Relaxed structures: Pnma Ni2Ge(001) on P63/mmc Sc2O2S(0001)

4 cells of Ni2Ge(001) on 7 of Sc2O2S(0001), with [1-10] along [1-100]; the film is strained by +2.3% and −3.7% in the plane and +0.6% along its normal. The learned potential PET-MAD placed the film on the substrate, for up to three pairs of terminations. DFT then relaxed up to 6 Å on each side of the interface, with the rest of the substrate held and the rest of the film rigid, and the same atoms of each slab alone.

The interface (32 Ge, 64 Ni, 42 O, 21 S and 42 Sc atoms), relaxed in r2SCAN+rVV10:
201
Lattice="0 6.1096 0 -12.3458 -3.0548 0 0 0 46.08" pbc="T T F"
O -8.821 -1.017 6.919
O -5.294 -1.017 6.919
O -10.585 2.037 6.919
O -7.058 2.038 6.919
O -3.53 2.038 6.919
O -0.003 2.037 6.919
O -1.766 5.092 6.919
Sc -10.586 -2.037 7.496
Sc -8.823 1.018 7.496
Sc -5.295 1.018 7.496
Sc -1.768 1.018 7.496
Sc -7.059 4.072 7.496
Sc -3.532 4.072 7.496
Sc -0.004 4.072 7.496
S -10.586 -0.001 9.279
S -7.059 -0.001 9.279
S -3.531 -0.001 9.279
S -0.004 -0.001 9.279
S -8.822 3.054 9.279
S -5.295 3.054 9.279
S -1.768 3.054 9.279
Sc -10.586 -2.038 11.067
Sc -8.822 1.016 11.067
Sc -5.295 1.016 11.067
Sc -1.767 1.016 11.067
Sc -7.058 4.071 11.067
Sc -3.531 4.071 11.067
Sc -0.003 4.071 11.067
O -8.823 -1.019 11.583
O -5.295 -1.019 11.583
O -10.586 2.036 11.583
O -7.059 2.036 11.583
O -3.531 2.036 11.583
O -0.004 2.036 11.583
O -1.768 5.091 11.583
O -10.582 -2.037 13.213
O -8.818 1.018 13.213
O -5.291 1.018 13.213
O -1.764 1.018 13.213
O -7.055 4.073 13.213
O -3.527 4.073 13.213
O 0 4.073 13.213
Sc -8.818 -1.018 13.737
Sc -5.291 -1.018 13.737
Sc -10.582 2.036 13.737
Sc -7.055 2.037 13.737
Sc -3.527 2.036 13.737
Sc 0 2.036 13.737
Sc -1.764 5.091 13.737
S -10.582 0 15.53
S -7.055 0 15.53
S -3.527 0 15.53
S 0 0 15.53
S -8.818 3.055 15.53
S -5.291 3.055 15.53
S -1.764 3.055 15.53
Sc -8.818 -1.018 17.322
Sc -5.291 -1.018 17.322
Sc -10.582 2.036 17.322
Sc -7.055 2.037 17.322
Sc -3.527 2.036 17.322
Sc 0 2.036 17.322
Sc -1.764 5.091 17.322
O -10.582 -2.037 17.846
O -8.818 1.018 17.846
O -5.291 1.018 17.846
O -1.764 1.018 17.846
O -7.055 4.073 17.846
O -3.527 4.073 17.846
O 0 4.073 17.846
O -12.344 -1.015 19.456
O -8.804 -1.015 19.481
O -5.301 -1.03 19.475
O -10.57 2.036 19.466
O -7.051 2.034 19.491
O -3.542 2.032 19.472
O -1.769 5.095 19.465
Sc -10.576 -2.032 19.99
Sc -12.342 1.021 19.967
Sc -8.815 1.02 19.999
Sc -5.29 1.006 20.008
Sc -1.769 1.019 19.97
Sc -7.054 4.068 20.006
Sc -3.535 4.072 19.991
S -12.316 -3.021 21.733
S -1.782 3.057 21.719
S -10.579 -0.006 21.762
S -7.013 -0.026 21.834
S -3.57 -0.031 21.787
S -5.286 3.038 21.849
S -8.828 3.056 21.809
Sc -12.334 1.025 23.421
Sc -1.725 1.049 23.424
Sc -8.848 1.04 23.564
Sc -7.069 4.042 23.597
Sc -3.505 3.986 23.637
Sc -10.633 -2.02 23.707
Sc -5.265 0.971 23.664
O -1.755 5.116 23.926
O -8.825 -0.995 24.013
O -10.655 2.046 24.099
O -7.066 1.967 24.097
O -3.456 1.967 24.069
O -0.072 2.13 24.093
O -5.236 -1.169 24.329
Ni -8.721 -0.441 25.829
Ni -2.703 1.423 25.836
Ni -0.779 2.908 25.839
Ni -11.56 1.946 25.855
Ni -5.573 3.625 25.93
Ge -1.748 5.256 25.932
Ni -4.333 -0.497 25.99
Ni -7.05 1.537 26.004
Ni -10.294 -2.259 26.504
Ge -8.011 3.601 26.746
Ge -11.007 -0.127 26.842
Ge -4.787 1.596 26.929
Ni -3.089 3.611 26.898
Ni -0.441 0.724 27.054
Ni -9.395 1.587 27.095
Ni -6.6 -0.652 27.216
Ni -2.94 0.274 27.932
Ni -0.429 4.338 27.86
Ni -9.108 -0.789 28.165
Ge -1.671 2.291 28.235
Ni -6.271 2.937 28.151
Ge -4.642 4.651 28.287
Ge -7.657 0.96 28.438
Ge -11.059 2.847 28.403
Ni -11.682 -0.926 29.041
Ni -5.422 0.604 29.122
Ni -8.693 2.996 29.129
Ni -2.435 4.378 29.295
Ni -3.942 2.506 29.388
Ni -0.875 0.203 29.615
Ni -7.022 -1.26 29.701
Ni -10.117 1.002 29.685
Ge -3.175 0.408 30.335
Ge -0.114 4.145 30.302
Ge -9.371 -1.152 30.412
Ge -6.202 2.712 30.431
Ni -1.642 2.365 30.72
Ni -4.655 4.693 30.737
Ni -7.727 0.928 30.785
Ni -10.867 3.173 30.752
Ni -11.229 -0.449 31.607
Ni -5.056 1.078 31.607
Ni -8.143 3.369 31.607
Ni -1.97 4.897 31.607
Ge -6.547 -0.699 32.006
Ge -0.374 0.829 32.006
Ge -9.634 1.592 32.006
Ge -3.461 3.12 32.006
Ni -8.847 -0.527 32.703
Ni -2.674 1 32.703
Ni -11.933 1.764 32.703
Ni -5.76 3.291 32.703
Ni -10.39 -2.437 33.278
Ni -4.217 -0.909 33.278
Ni -7.303 1.382 33.278
Ni -1.131 2.909 33.278
Ge -11.178 -0.317 33.975
Ge -5.005 1.21 33.975
Ge -8.091 3.501 33.975
Ge -1.918 5.029 33.975
Ni -6.597 -0.844 34.349
Ni -0.424 0.684 34.349
Ni -9.684 1.447 34.349
Ni -3.511 2.975 34.349
Ni -9.291 -1.007 35.244
Ni -3.118 0.52 35.244
Ni -6.205 2.811 35.244
Ni -0.032 4.339 35.244
Ge -7.786 0.772 35.61
Ge -1.613 2.3 35.61
Ge -10.872 3.063 35.61
Ge -4.699 4.591 35.61
Ni -11.668 -0.929 36.301
Ni -5.495 0.599 36.301
Ni -8.581 2.89 36.301
Ni -2.408 4.417 36.301
Ni -7.028 -1.311 36.786
Ni -0.855 0.216 36.786
Ni -10.114 0.98 36.786
Ni -3.941 2.507 36.786
Ge -9.25 -1.048 37.668
Ge -3.077 0.479 37.668
Ge -12.337 1.243 37.668
Ge -6.164 2.77 37.668
Ni -7.647 0.927 37.989
Ni -1.474 2.454 37.989
Ni -10.733 3.218 37.989
Ni -4.56 4.745 37.989
Ni -11.238 -0.482 38.718
Ni -5.065 1.046 38.718
Ni -8.151 3.337 38.718
Ni -1.979 4.864 38.718
Ge -6.575 -0.842 39.168
Ge -0.402 0.686 39.168
Ge -9.662 1.449 39.168
Ge -3.489 2.977 39.168

The strained slab of Pnma Ni2Ge(001) alone (32 Ge and 64 Ni atoms), relaxed in r2SCAN+rVV10:
96
Lattice="0 6.1096 0 -12.3458 -3.0548 0 0 0 26.88" pbc="T T F"
Ni -8.762 -0.447 6.781
Ni -2.59 1.081 6.783
Ni -11.848 1.844 6.783
Ni -5.674 3.37 6.785
Ni -10.367 -2.461 7.145
Ni -4.195 -0.933 7.147
Ni -7.275 1.353 7.148
Ni -1.102 2.881 7.146
Ge -11.124 -0.305 7.332
Ge -4.952 1.224 7.346
Ge -8.042 3.509 7.314
Ge -1.869 5.037 7.32
Ni -6.601 -0.85 8.044
Ni -0.426 0.679 8.044
Ni -9.679 1.449 8.041
Ni -3.503 2.979 8.043
Ni -9.307 -1.024 9
Ni -3.13 0.505 9.002
Ni -6.231 2.801 9.002
Ni -0.054 4.326 9.001
Ge -7.793 0.758 9.322
Ge -1.616 2.287 9.322
Ge -10.878 3.049 9.32
Ge -4.706 4.576 9.321
Ni -11.656 -0.93 10.028
Ni -5.484 0.598 10.024
Ni -8.573 2.887 10.035
Ni -2.399 4.415 10.034
Ni -7.029 -1.305 10.575
Ni -0.856 0.222 10.575
Ni -10.116 0.984 10.575
Ni -3.942 2.512 10.575
Ge -9.344 -1.165 11.312
Ge -3.171 0.362 11.312
Ge -6.256 2.653 11.312
Ge -0.083 4.181 11.312
Ni -7.749 0.872 11.699
Ni -1.576 2.4 11.699
Ni -10.836 3.163 11.698
Ni -4.663 4.69 11.698
Ni -11.239 -0.486 12.535
Ni -5.066 1.041 12.535
Ni -8.152 3.332 12.535
Ni -1.98 4.86 12.535
Ge -6.557 -0.735 12.934
Ge -0.384 0.792 12.934
Ge -9.644 1.556 12.934
Ge -3.471 3.083 12.934
Ni -8.856 -0.564 13.631
Ni -2.683 0.963 13.631
Ni -11.943 1.727 13.631
Ni -5.77 3.254 13.631
Ni -10.4 -2.474 14.206
Ni -4.227 -0.946 14.206
Ni -7.313 1.345 14.206
Ni -1.14 2.872 14.206
Ge -11.187 -0.354 14.904
Ge -5.014 1.174 14.904
Ge -8.101 3.465 14.904
Ge -1.928 4.992 14.904
Ni -6.607 -0.881 15.278
Ni -0.434 0.647 15.278
Ni -9.693 1.411 15.278
Ni -3.52 2.938 15.278
Ni -9.301 -1.044 16.173
Ni -3.128 0.484 16.173
Ni -6.214 2.775 16.173
Ni -0.041 4.302 16.173
Ge -7.796 0.735 16.539
Ge -1.623 2.263 16.539
Ge -10.882 3.027 16.539
Ge -4.709 4.554 16.539
Ni -11.677 -0.965 17.229
Ni -5.504 0.562 17.229
Ni -8.591 2.853 17.229
Ni -2.418 4.381 17.229
Ni -7.038 -1.348 17.715
Ni -0.865 0.179 17.715
Ni -10.124 0.943 17.715
Ni -3.951 2.471 17.715
Ge -9.26 -1.085 18.596
Ge -3.087 0.442 18.596
Ge -6.173 2.733 18.596
Ge -0.001 4.261 18.596
Ni -7.657 0.89 18.917
Ni -1.484 2.417 18.917
Ni -10.743 3.181 18.917
Ni -4.57 4.708 18.917
Ni -11.248 -0.518 19.646
Ni -5.075 1.009 19.646
Ni -8.161 3.3 19.646
Ni -1.988 4.827 19.646
Ge -6.585 -0.879 20.097
Ge -0.412 0.649 20.097
Ge -9.672 1.412 20.097
Ge -3.499 2.94 20.097

The interface (32 Ge, 64 Ni, 42 O, 21 S and 42 Sc atoms), relaxed in r2SCAN+rVV10:
201
Lattice="0 6.1096 0 -12.3458 -3.0548 0 0 0 46.08" pbc="T T F"
O -8.821 -1.017 6.826
O -5.294 -1.017 6.826
O -10.585 2.037 6.826
O -7.058 2.038 6.826
O -3.53 2.038 6.826
O -0.003 2.037 6.826
O -1.766 5.092 6.826
Sc -10.586 -2.037 7.403
Sc -8.823 1.018 7.403
Sc -5.295 1.018 7.403
Sc -1.768 1.018 7.403
Sc -7.059 4.072 7.403
Sc -3.532 4.072 7.403
Sc -0.004 4.072 7.403
S -10.586 -0.001 9.186
S -7.059 -0.001 9.186
S -3.531 -0.001 9.186
S -0.004 -0.001 9.186
S -8.822 3.054 9.186
S -5.295 3.054 9.186
S -1.768 3.054 9.186
Sc -10.586 -2.038 10.974
Sc -8.822 1.016 10.974
Sc -5.295 1.016 10.974
Sc -1.767 1.016 10.974
Sc -7.058 4.071 10.974
Sc -3.531 4.071 10.974
Sc -0.003 4.071 10.974
O -8.823 -1.019 11.49
O -5.295 -1.019 11.49
O -10.586 2.036 11.49
O -7.059 2.036 11.49
O -3.531 2.036 11.49
O -0.004 2.036 11.49
O -1.768 5.091 11.49
O -10.582 -2.037 13.121
O -8.818 1.018 13.121
O -5.291 1.018 13.121
O -1.764 1.018 13.121
O -7.055 4.073 13.121
O -3.527 4.073 13.121
O 0 4.073 13.121
Sc -8.818 -1.018 13.644
Sc -5.291 -1.018 13.644
Sc -10.582 2.036 13.644
Sc -7.055 2.037 13.644
Sc -3.527 2.036 13.644
Sc 0 2.036 13.644
Sc -1.764 5.091 13.644
S -10.582 0 15.437
S -7.055 0 15.437
S -3.527 0 15.437
S 0 0 15.437
S -8.818 3.055 15.437
S -5.291 3.055 15.437
S -1.764 3.055 15.437
Sc -8.818 -1.018 17.229
Sc -5.291 -1.018 17.229
Sc -10.582 2.036 17.229
Sc -7.055 2.037 17.229
Sc -3.527 2.036 17.229
Sc 0 2.036 17.229
Sc -1.764 5.091 17.229
O -10.582 -2.037 17.753
O -8.818 1.018 17.753
O -5.291 1.018 17.753
O -1.764 1.018 17.753
O -7.055 4.073 17.753
O -3.527 4.073 17.753
O 0 4.073 17.753
O -8.826 -1.016 19.366
O -5.278 -1.02 19.376
O -10.601 2.04 19.374
O -7.045 2.039 19.37
O -3.521 2.032 19.386
O -0.013 2.039 19.385
O -1.762 5.099 19.393
Sc -10.583 -2.033 19.89
Sc -8.817 1.022 19.884
Sc -5.291 1.014 19.898
Sc -1.769 1.023 19.91
Sc -7.055 4.075 19.889
Sc -3.527 4.072 19.907
Sc -0.005 4.075 19.896
S -7.045 -0.012 21.63
S -8.838 3.049 21.631
S -10.603 0.016 21.669
S -3.523 -0.008 21.742
S -0.004 0.04 21.737
S -5.263 3.055 21.694
S -1.787 3.074 21.729
Sc -8.765 0.989 23.407
Sc -12.284 1.076 23.449
Sc -7.125 4.025 23.431
Sc -10.543 -2 23.483
Sc -5.333 1.012 23.483
Sc -1.75 1.089 23.546
Sc -3.59 4.085 23.528
O -8.842 -1.031 23.874
O -7.04 2.027 23.883
O -5.398 -1.027 23.986
O -10.474 2.049 24.024
O -3.517 1.996 24.084
O -0.045 2.185 24.053
O -1.772 5.088 24.08
Ni -6.006 -1.103 25.86
Ni -3.509 1.174 25.921
Ni -9.752 2.157 25.858
Ni -0.216 2.895 25.937
Ge -1.611 4.867 26.137
Ge -7.941 0.327 26.313
Ge -10.953 -1.99 26.421
Ge -4.97 2.893 26.412
Ni -1.067 0.853 27.043
Ni -7.229 2.521 27.044
Ni -3.816 4.913 27.008
Ni -10.255 0.139 27.154
Ni -11.841 2.08 27.426
Ni -2.482 2.94 27.449
Ni -5.573 0.728 27.48
Ni -8.69 -1.664 27.576
Ge -6.364 -1.485 28.166
Ge -3.256 0.798 28.226
Ge -9.463 2.272 28.2
Ge -0.2 3.001 28.254
Ni -7.93 0.523 28.705
Ni -4.861 2.838 28.741
Ni -1.781 5.078 28.683
Ni -11.055 -1.829 28.756
Ni -4.467 -0.835 29.474
Ni -10.643 0.67 29.526
Ni -1.367 1.409 29.519
Ni -7.538 2.974 29.499
Ge -9.121 -1.112 29.9
Ge -6.033 1.184 29.902
Ge -12.229 2.664 29.893
Ge -2.952 3.485 29.892
Ni -6.816 -0.946 30.587
Ni -3.738 1.349 30.593
Ni -9.914 2.863 30.598
Ni -0.674 3.616 30.603
Ni -11.458 -1.334 31.204
Ni -8.37 0.958 31.191
Ni -5.292 3.253 31.207
Ni -2.208 5.543 31.195
Ge -4.497 -0.737 31.879
Ge -10.67 0.79 31.879
Ge -1.411 1.554 31.879
Ge -7.584 3.081 31.879
Ni -9.074 -1.251 32.278
Ni -5.987 1.041 32.278
Ni -12.16 2.568 32.278
Ni -2.901 3.332 32.278
Ni -6.392 -1.425 33.115
Ni -3.306 0.867 33.115
Ni -9.479 2.394 33.115
Ni -0.219 3.158 33.115
Ge -10.97 -1.939 33.514
Ge -7.883 0.352 33.514
Ge -4.797 2.643 33.514
Ge -1.71 4.934 33.514
Ni -10.182 0.181 34.211
Ni -0.923 0.945 34.211
Ni -7.096 2.472 34.211
Ni -4.009 4.763 34.211
Ni -8.63 -1.738 34.726
Ni -5.544 0.553 34.726
Ni -11.716 2.081 34.726
Ni -2.457 2.844 34.726
Ge -6.358 -1.551 35.515
Ge -3.272 0.74 35.515
Ge -9.445 2.267 35.515
Ge -0.185 3.031 35.515
Ni -11.025 -1.799 35.849
Ni -7.939 0.492 35.849
Ni -4.852 2.783 35.849
Ni -1.766 5.074 35.849
Ni -4.47 -0.867 36.74
Ni -10.643 0.661 36.74
Ni -1.383 1.424 36.74
Ni -7.556 2.952 36.74
Ge -9.113 -1.153 37.032
Ge -6.027 1.139 37.032
Ge -12.2 2.666 37.032
Ge -2.94 3.43 37.032
Ni -6.842 -0.975 37.973
Ni -3.756 1.317 37.973
Ni -9.928 2.844 37.973
Ni -0.669 3.608 37.973
Ni -11.473 -1.324 38.275
Ni -8.387 0.967 38.275
Ni -5.3 3.258 38.275
Ni -2.214 5.549 38.275
Ge -4.475 -0.781 39.175
Ge -10.648 0.747 39.175
Ge -1.388 1.511 39.175
Ge -7.561 3.038 39.175
Ni -9.114 -1.226 39.267
Ni -6.028 1.065 39.267
Ni -12.201 2.592 39.267
Ni -2.941 3.356 39.267

The strained slab of Pnma Ni2Ge(001) alone (32 Ge and 64 Ni atoms), relaxed in r2SCAN+rVV10:
96
Lattice="0 6.1096 0 -12.3458 -3.0548 0 0 0 26.88" pbc="T T F"
Ge -11.068 -1.801 6.944
Ni -6.438 -1.343 6.864
Ge -7.982 0.491 6.944
Ni -3.352 0.948 6.864
Ni -9.525 2.476 6.864
Ge -4.895 2.782 6.944
Ni -0.265 3.239 6.864
Ge -1.809 5.073 6.944
Ni -10.258 0.28 7.835
Ni -0.999 1.044 7.835
Ni -7.171 2.571 7.835
Ni -4.085 4.862 7.835
Ni -8.713 -1.593 8.131
Ni -5.626 0.698 8.131
Ni -11.799 2.225 8.131
Ni -2.54 2.989 8.131
Ge -6.408 -1.452 9.091
Ge -3.321 0.839 9.091
Ge -9.494 2.366 9.091
Ge -0.235 3.13 9.091
Ni -11.058 -1.746 9.397
Ni -7.971 0.545 9.397
Ni -4.885 2.837 9.397
Ni -1.799 5.128 9.397
Ni -4.48 -0.819 10.274
Ni -10.653 0.708 10.274
Ni -1.394 1.472 10.274
Ni -7.567 2.999 10.274
Ge -9.161 -1.069 10.626
Ge -6.075 1.222 10.626
Ge -12.248 2.749 10.626
Ge -2.988 3.513 10.626
Ni -6.889 -0.883 11.37
Ni -3.803 1.408 11.37
Ni -9.975 2.936 11.37
Ni -0.716 3.7 11.37
Ni -11.517 -1.277 11.926
Ni -2.258 -0.514 11.926
Ni -8.431 1.014 11.926
Ni -5.344 3.305 11.926
Ge -4.557 -0.681 12.628
Ge -10.73 0.847 12.628
Ge -1.471 1.611 12.628
Ge -7.644 3.138 12.628
Ni -9.134 -1.194 13.028
Ni -6.048 1.097 13.028
Ni -12.221 2.625 13.028
Ni -2.961 3.389 13.028
Ni -6.452 -1.368 13.865
Ni -3.366 0.923 13.865
Ni -9.539 2.451 13.865
Ni -0.28 3.214 13.865
Ge -11.03 -1.882 14.264
Ge -7.943 0.409 14.264
Ge -4.857 2.7 14.264
Ge -1.77 4.991 14.264
Ni -10.243 0.238 14.961
Ni -0.983 1.002 14.961
Ni -7.156 2.529 14.961
Ni -4.07 4.82 14.961
Ni -8.69 -1.681 15.476
Ni -5.604 0.61 15.476
Ni -11.777 2.137 15.476
Ni -2.517 2.901 15.476
Ge -6.418 -1.494 16.265
Ge -3.332 0.797 16.265
Ge -9.505 2.324 16.265
Ge -0.246 3.088 16.265
Ni -11.085 -1.742 16.599
Ni -7.999 0.549 16.599
Ni -4.912 2.84 16.599
Ni -1.826 5.131 16.599
Ni -4.53 -0.81 17.49
Ni -10.703 0.718 17.49
Ni -1.444 1.481 17.49
Ni -7.617 3.009 17.49
Ge -9.173 -1.096 17.782
Ge -6.087 1.195 17.782
Ge -12.26 2.723 17.782
Ge -3 3.486 17.782
Ni -6.902 -0.918 18.723
Ni -3.816 1.373 18.723
Ni -9.989 2.901 18.723
Ni -0.729 3.664 18.723
Ni -11.533 -1.267 19.025
Ni -2.274 -0.504 19.025
Ni -8.447 1.024 19.025
Ni -5.36 3.315 19.025
Ge -4.535 -0.724 19.925
Ge -10.708 0.804 19.925
Ge -1.449 1.567 19.925
Ge -7.622 3.095 19.925
Ni -9.174 -1.17 20.017
Ni -6.088 1.121 20.017
Ni -12.261 2.649 20.017
Ni -3.002 3.413 20.017

The interface (32 Ge, 64 Ni, 42 O, 21 S and 42 Sc atoms), relaxed in r2SCAN+rVV10:
201
Lattice="0 6.1096 0 -12.3458 -3.0548 0 0 0 46.08" pbc="T T F"
O -8.821 -1.017 6.771
O -5.294 -1.017 6.771
O -10.585 2.037 6.771
O -7.058 2.038 6.771
O -3.53 2.038 6.771
O -0.003 2.037 6.771
O -1.766 5.092 6.771
Sc -10.586 -2.037 7.347
Sc -8.823 1.018 7.347
Sc -5.295 1.018 7.347
Sc -1.768 1.018 7.347
Sc -7.059 4.072 7.347
Sc -3.532 4.072 7.347
Sc -0.004 4.072 7.347
S -10.586 -0.001 9.131
S -7.059 -0.001 9.131
S -3.531 -0.001 9.131
S -0.004 -0.001 9.131
S -8.822 3.054 9.131
S -5.295 3.054 9.131
S -1.768 3.054 9.131
Sc -10.586 -2.038 10.919
Sc -8.822 1.016 10.919
Sc -5.295 1.016 10.919
Sc -1.767 1.016 10.919
Sc -7.058 4.071 10.919
Sc -3.531 4.071 10.919
Sc -0.003 4.071 10.919
O -8.823 -1.019 11.434
O -5.295 -1.019 11.434
O -10.586 2.036 11.434
O -7.059 2.036 11.434
O -3.531 2.036 11.434
O -0.004 2.036 11.434
O -1.768 5.091 11.434
O -10.582 -2.037 13.065
O -8.818 1.018 13.065
O -5.291 1.018 13.065
O -1.764 1.018 13.065
O -7.055 4.073 13.065
O -3.527 4.073 13.065
O 0 4.073 13.065
Sc -8.818 -1.018 13.588
Sc -5.291 -1.018 13.588
Sc -10.582 2.036 13.588
Sc -7.055 2.037 13.588
Sc -3.527 2.036 13.588
Sc 0 2.036 13.588
Sc -1.764 5.091 13.588
S -10.582 0 15.381
S -7.055 0 15.381
S -3.527 0 15.381
S 0 0 15.381
S -8.818 3.055 15.381
S -5.291 3.055 15.381
S -1.764 3.055 15.381
Sc -8.818 -1.018 17.174
Sc -5.291 -1.018 17.174
Sc -10.582 2.036 17.174
Sc -7.055 2.037 17.174
Sc -3.527 2.036 17.174
Sc 0 2.036 17.174
Sc -1.764 5.091 17.174
O -10.582 -2.037 17.697
O -8.818 1.018 17.697
O -5.291 1.018 17.697
O -1.764 1.018 17.697
O -7.055 4.073 17.697
O -3.527 4.073 17.697
O 0 4.073 17.697
O -8.81 -1.013 19.313
O -5.274 -1.016 19.328
O -10.598 2.034 19.313
O -7.039 2.033 19.317
O -3.522 2.034 19.332
O -0.016 2.04 19.32
O -1.773 5.092 19.341
Sc -10.579 -2.036 19.839
Sc -8.821 1.024 19.834
Sc -5.288 1.018 19.841
Sc -7.056 4.069 19.838
Sc -3.528 4.068 19.846
Sc 0 4.072 19.838
Sc -1.76 1.02 19.852
S -10.588 -0.019 21.585
S -7.023 -0.008 21.616
S -0.017 0.039 21.648
S -8.819 3.04 21.565
S -5.265 3.064 21.643
S -3.53 0.028 21.716
S -1.78 3.04 21.679
Sc -12.248 1.019 23.339
Sc -10.533 -2.083 23.429
Sc -8.812 0.986 23.402
Sc -5.401 1.018 23.435
Sc -7.082 4.067 23.398
Sc -3.56 4.135 23.422
Sc -1.728 1.077 23.533
O -8.821 -1.06 23.799
O -7.079 2.079 23.827
O -10.538 1.977 23.861
O -1.704 5.097 23.95
O -5.276 -1.069 24.069
O -3.602 2.09 24.088
O -0.001 2.114 24.064
Ge -1.216 4.812 25.94
Ni -12.237 -0.245 25.981
Ge -7.352 0.11 26.083
Ge -4.12 2.402 26.062
Ni -5.634 4.354 26.08
Ge -10.377 -2.078 26.217
Ni -8.753 1.942 26.546
Ni -2.593 0.473 26.578
Ni -6.104 1.821 27.108
Ni -0.048 0.298 27.178
Ni -3.047 4.118 27.156
Ni -9.251 -0.389 27.343
Ge -10.82 1.315 27.369
Ge -4.552 -0.222 27.54
Ge -7.528 3.663 27.464
Ge -1.428 2.122 27.589
Ni -6.741 -0.406 28.335
Ni -0.604 4.166 28.308
Ni -3.679 1.874 28.368
Ni -9.795 3.37 28.363
Ni -11.422 -0.825 28.726
Ni -5.212 3.807 28.783
Ni -8.244 1.492 28.92
Ni -2.124 -0.053 28.96
Ge -12.152 -2.951 29.549
Ge -5.981 1.678 29.531
Ge -9.101 -0.643 29.62
Ge -2.923 3.935 29.564
Ni -4.498 -0.116 29.939
Ni -10.644 1.359 29.855
Ni -7.557 3.707 29.913
Ni -1.386 2.165 29.952
Ni -10.298 -2.265 30.815
Ni -7.16 0.047 30.817
Ni -4.123 2.35 30.818
Ni -1.008 4.612 30.818
Ge -11.839 -0.2 31.167
Ge -2.618 0.586 31.22
Ge -8.781 2.102 31.183
Ge -5.681 4.382 31.181
Ni -9.565 -0.029 31.895
Ni -0.306 0.735 31.895
Ni -6.479 2.262 31.895
Ni -3.392 4.553 31.895
Ni -8.023 -1.939 32.468
Ni -4.937 0.352 32.468
Ni -11.11 1.879 32.468
Ni -1.851 2.643 32.468
Ge -10.323 -2.109 33.167
Ge -7.237 0.182 33.167
Ge -4.15 2.473 33.167
Ge -1.064 4.764 33.167
Ni -11.813 -0.331 33.567
Ni -2.554 0.432 33.567
Ni -8.727 1.96 33.567
Ni -5.64 4.251 33.567
Ni -12.218 -2.796 34.404
Ni -9.132 -0.505 34.404
Ni -6.045 1.786 34.404
Ni -2.959 4.077 34.404
Ge -4.455 -0.248 34.787
Ge -10.628 1.279 34.787
Ge -1.369 2.043 34.787
Ge -7.542 3.57 34.787
Ni -6.765 -0.402 35.536
Ni -3.679 1.89 35.536
Ni -9.852 3.417 35.536
Ni -0.592 4.181 35.536
Ni -11.405 -0.783 36.064
Ni -2.146 -0.02 36.064
Ni -8.319 1.508 36.064
Ni -5.232 3.799 36.064
Ge -12.185 -2.915 36.769
Ge -9.098 -0.624 36.769
Ge -6.012 1.667 36.769
Ge -2.925 3.958 36.769
Ni -4.514 -0.101 37.096
Ni -10.687 1.427 37.096
Ni -1.428 2.191 37.096
Ni -7.601 3.718 37.096
Ni -10.305 -2.213 38.059
Ni -7.219 0.078 38.059
Ni -4.132 2.369 38.059
Ni -1.046 4.66 38.059
Ge -11.941 -0.158 38.757
Ge -2.682 0.606 38.757
Ge -8.855 2.133 38.757
Ge -5.769 4.424 38.757
Ni -9.629 -0.007 38.932
Ni -0.37 0.757 38.932
Ni -6.543 2.284 38.932
Ni -3.456 4.575 38.932
Ni -8.132 -1.822 39.321
Ni -5.046 0.469 39.321
Ni -11.218 1.997 39.321
Ni -1.959 2.76 39.321

The strained slab of Pnma Ni2Ge(001) alone (32 Ge and 64 Ni atoms), relaxed in r2SCAN+rVV10:
96
Lattice="0 6.1096 0 -12.3458 -3.0548 0 0 0 26.88" pbc="T T F"
Ge -10.307 -2.232 6.746
Ge -7.22 0.06 6.746
Ge -4.134 2.351 6.747
Ge -1.048 4.642 6.746
Ni -11.786 -0.379 7.237
Ni -2.526 0.385 7.237
Ni -8.699 1.912 7.237
Ni -5.612 4.203 7.237
Ni -12.317 -2.768 7.968
Ni -9.231 -0.477 7.968
Ni -6.145 1.814 7.968
Ni -3.058 4.105 7.968
Ge -4.527 -0.169 8.269
Ge -10.7 1.358 8.269
Ge -1.44 2.121 8.269
Ge -7.614 3.649 8.269
Ni -6.763 -0.411 9.102
Ni -3.677 1.88 9.103
Ni -9.85 3.407 9.102
Ni -0.591 4.171 9.102
Ni -11.379 -0.799 9.658
Ni -2.12 -0.035 9.658
Ni -8.293 1.493 9.658
Ni -5.207 3.784 9.658
Ge -12.171 -2.926 10.336
Ge -9.085 -0.635 10.336
Ge -5.999 1.656 10.336
Ge -2.912 3.947 10.336
Ni -4.484 -0.119 10.691
Ni -10.657 1.408 10.691
Ni -1.398 2.172 10.692
Ni -7.571 3.7 10.692
Ni -10.283 -2.239 11.592
Ni -7.197 0.052 11.592
Ni -4.11 2.343 11.592
Ni -1.024 4.634 11.592
Ge -11.869 -0.179 11.967
Ge -2.61 0.585 11.967
Ge -8.783 2.112 11.967
Ge -5.696 4.404 11.967
Ni -9.572 -0.02 12.673
Ni -0.313 0.743 12.673
Ni -6.486 2.271 12.673
Ni -3.399 4.562 12.673
Ni -8.031 -1.931 13.246
Ni -4.944 0.361 13.246
Ni -11.117 1.888 13.246
Ni -1.858 2.652 13.246
Ge -10.33 -2.1 13.945
Ge -7.244 0.191 13.945
Ge -4.157 2.482 13.945
Ge -1.071 4.773 13.945
Ni -11.821 -0.323 14.344
Ni -2.561 0.441 14.344
Ni -8.734 1.969 14.344
Ni -5.647 4.26 14.344
Ni -12.225 -2.788 15.181
Ni -9.139 -0.497 15.181
Ni -6.052 1.794 15.181
Ni -2.966 4.086 15.181
Ge -4.462 -0.24 15.564
Ge -10.635 1.288 15.564
Ge -1.376 2.052 15.564
Ge -7.549 3.579 15.564
Ni -6.772 -0.393 16.313
Ni -3.686 1.898 16.313
Ni -9.859 3.426 16.313
Ni -0.6 4.189 16.313
Ni -11.412 -0.775 16.841
Ni -2.153 -0.011 16.841
Ni -8.326 1.516 16.841
Ni -5.239 3.807 16.841
Ge -12.192 -2.907 17.546
Ge -9.106 -0.615 17.546
Ge -6.019 1.676 17.546
Ge -2.933 3.967 17.546
Ni -4.521 -0.092 17.873
Ni -10.694 1.436 17.873
Ni -1.435 2.199 17.873
Ni -7.608 3.727 17.873
Ni -10.312 -2.205 18.837
Ni -7.226 0.086 18.837
Ni -4.139 2.377 18.837
Ni -1.053 4.668 18.837
Ge -11.949 -0.149 19.534
Ge -2.689 0.614 19.534
Ge -8.862 2.142 19.534
Ge -5.776 4.433 19.534
Ni -9.636 0.002 19.71
Ni -0.377 0.765 19.71
Ni -6.55 2.293 19.71
Ni -3.463 4.584 19.71
Ni -8.139 -1.813 20.099
Ni -5.053 0.478 20.099
Ni -11.226 2.005 20.099
Ni -1.966 2.769 20.099
